Relaxed structures: Im-3m W(100) on R32 Ni3Se2(10-11)

9 cells of W(100) on 5 of Ni3Se2(10-11), with [010] along [11-2-3]; the film is strained by −0.6% and −1.7% in the plane and +0.9% along its normal. The learned potential PET-MAD placed the film on the substrate, for up to three pairs of terminations. DFT then relaxed up to 6 Å on each side of the interface, with the rest of the substrate held and the rest of the film rigid, and the same atoms of each slab alone.

The interface (Ni45Se30W72), relaxed in r2SCAN+rVV10:
147
Lattice="4.0933 8.3793 0 -8.4282 4.1897 0 0 0 38.4" pbc="T T F"
Se -7.475 5.054 7.454
Se -3.285 5.054 7.454
Se 0.904 5.054 7.454
Se -3.334 9.243 7.454
Se 0.856 9.243 7.454
Ni -4.182 2.937 7.764
Ni 0.007 2.937 7.764
Ni -4.231 7.127 7.764
Ni -0.041 7.127 7.764
Ni -4.279 11.316 7.764
Ni -1.137 0.894 8.601
Ni -5.375 5.084 8.601
Ni -1.185 5.084 8.601
Ni -5.424 9.273 8.601
Ni -1.234 9.273 8.601
Se -5.397 3.002 9.719
Se -1.207 3.002 9.719
Ni -7.453 4.16 9.694
Ni -3.263 4.16 9.694
Ni 0.927 4.16 9.694
Se -5.445 7.192 9.719
Se -1.255 7.192 9.719
Se 2.935 7.192 9.719
Ni -3.311 8.35 9.694
Ni 0.879 8.35 9.694
Se -7.413 5.226 11.744
Se -3.223 5.226 11.744
Se 0.967 5.226 11.744
Se -3.271 9.416 11.744
Se 0.919 9.416 11.744
Ni -4.282 3.101 11.772
Ni -0.092 3.101 11.772
Ni -4.331 7.29 11.772
Ni -0.141 7.29 11.772
Ni -4.379 11.48 11.772
Ni -1.097 0.988 12.814
Ni -5.335 5.178 12.814
Ni -1.145 5.178 12.814
Ni -5.384 9.367 12.814
Ni -1.194 9.367 12.814
Ni -7.447 4.09 13.801
Ni 0.985 4.151 13.798
Se 2.925 7.248 13.824
Ni 0.855 8.339 13.82
Se -5.313 3.103 13.931
Se -1.176 3.103 13.871
Ni -3.23 4.195 13.925
Se -5.352 7.237 13.933
Se -1.244 7.247 13.885
Ni -3.296 8.344 13.873
Ni 0.103 3.123 15.827
Se -7.589 5.113 15.827
Se 1.05 5.337 15.77
Se 0.775 9.462 15.857
Ni -4.459 11.383 15.877
Ni -4.181 3.23 16.047
Ni -0.128 7.356 15.958
Se -3.224 9.411 15.989
Ni -4.181 7.33 16.114
Se -3.143 5.303 16.406
Ni -1.277 0.879 16.935
Ni -0.79 5.29 17.121
Ni -5.38 9.387 17.117
Ni -1.211 9.407 17.218
Se -5.999 7.224 17.508
Se -1.223 3.038 17.654
Ni -7.632 4.132 17.927
Se -5.554 3.221 18.004
Se 2.768 7.237 18.021
Se -0.58 7.356 18.302
Ni -3.188 1.91 18.518
Ni -3.415 8.877 18.595
Ni -4.448 6.022 18.651
Ni -2.378 4.672 18.8
Ni 0.686 3.301 18.917
W -5.521 8.209 19.915
W -1.318 9.585 19.86
W -6.878 5.271 19.986
W 0.012 5.429 20.021
W -2.602 6.872 19.996
W 1.336 8.131 19.959
W -4.192 11.013 19.994
W -1.327 2.509 20.123
W -4.267 3.864 20.075
W -2.024 4.663 21.547
W -4.813 6.086 21.497
W 2.152 6.054 21.513
W -3.45 8.865 21.514
W -0.569 0.47 21.566
W -3.403 1.849 21.573
W -6.226 3.255 21.595
W 0.803 3.27 21.551
W -0.646 7.468 21.601
W -2.755 6.768 23.146
W -5.549 8.163 23.123
W -1.3 2.564 23.171
W -4.118 3.967 23.164
W 0.064 5.345 23.159
W -6.91 5.379 23.158
W 1.43 8.148 23.166
W -1.387 9.547 23.159
W -4.196 10.94 23.161
W -0.574 0.472 24.742
W -3.387 1.869 24.744
W -6.198 3.266 24.744
W 0.792 3.267 24.735
W -2.021 4.663 24.733
W -4.827 6.064 24.728
W 2.151 6.054 24.733
W -0.659 7.454 24.742
W -3.47 8.851 24.735
W -1.3 2.568 26.339
W -4.109 3.964 26.339
W -6.919 5.361 26.339
W 0.065 5.361 26.339
W -2.745 6.757 26.339
W -5.554 8.154 26.339
W 1.429 8.154 26.339
W -1.381 9.55 26.339
W -4.19 10.947 26.339
W -0.577 0.473 27.901
W -3.386 1.87 27.901
W -6.196 3.267 27.901
W 0.787 3.267 27.901
W -2.022 4.663 27.901
W -4.831 6.06 27.901
W 2.152 6.06 27.901
W -0.658 7.456 27.901
W -3.467 8.853 27.901
W -1.298 2.57 29.555
W -4.107 3.966 29.555
W -6.917 5.363 29.555
W 0.067 5.363 29.555
W -2.743 6.759 29.555
W -5.552 8.156 29.555
W 1.431 8.156 29.555
W -1.378 9.552 29.555
W -4.188 10.949 29.555
W -0.57 0.475 30.981
W -3.379 1.872 30.981
W -6.188 3.268 30.981
W 0.795 3.268 30.981
W -2.014 4.665 30.981
W -4.824 6.062 30.981
W 2.159 6.062 30.981
W -0.65 7.458 30.981
W -3.459 8.855 30.981

The strained slab of Im-3m W(100) alone (W72), relaxed in r2SCAN+rVV10:
72
Lattice="4.0933 8.3793 0 -8.4282 4.1897 0 0 0 24" pbc="T T F"
W -1.228 2.318 6.529
W -7.03 5.597 6.529
W -2.852 6.994 6.529
W -5.48 7.904 6.529
W 1.324 8.392 6.529
W -1.314 9.298 6.529
W -4.146 3.952 6.609
W 0.018 5.345 6.608
W -4.23 10.933 6.608
W -3.426 1.895 8.05
W -6.226 3.255 7.994
W -2.052 4.652 7.997
W 2.121 6.048 7.993
W -0.591 0.428 8.051
W 0.749 3.292 8.051
W -4.846 6.015 8.051
W -0.671 7.411 8.05
W -3.506 8.877 8.051
W -1.328 2.559 9.648
W -6.945 5.35 9.648
W -2.771 6.747 9.648
W -5.582 8.145 9.648
W 1.403 8.143 9.648
W -1.408 9.542 9.648
W -4.138 3.954 9.691
W 0.036 5.351 9.691
W -4.219 10.937 9.69
W -0.605 0.463 11.238
W -3.414 1.859 11.238
W -6.224 3.256 11.226
W 0.76 3.256 11.238
W -2.05 4.652 11.227
W -4.859 6.05 11.238
W 2.123 6.049 11.226
W -0.685 7.446 11.238
W -3.495 8.842 11.238
W -1.328 2.558 12.841
W -4.137 3.954 12.841
W -6.946 5.351 12.841
W 0.037 5.351 12.841
W -2.772 6.747 12.841
W -5.582 8.144 12.841
W 1.401 8.144 12.841
W -1.408 9.54 12.841
W -4.217 10.937 12.841
W -0.605 0.464 14.402
W -3.414 1.86 14.402
W -6.223 3.257 14.402
W 0.76 3.257 14.402
W -2.05 4.653 14.402
W -4.859 6.05 14.402
W 2.124 6.05 14.402
W -0.685 7.446 14.402
W -3.495 8.843 14.402
W -1.325 2.56 16.057
W -4.135 3.956 16.057
W -6.944 5.353 16.057
W 0.039 5.353 16.057
W -2.77 6.749 16.057
W -5.58 8.146 16.057
W 1.404 8.146 16.057
W -1.406 9.543 16.057
W -4.215 10.939 16.057
W -0.597 0.465 17.483
W -3.406 1.862 17.483
W -6.216 3.259 17.483
W 0.767 3.259 17.483
W -2.042 4.655 17.483
W -4.851 6.052 17.483
W 2.132 6.052 17.483
W -0.678 7.448 17.483
W -3.487 8.845 17.483
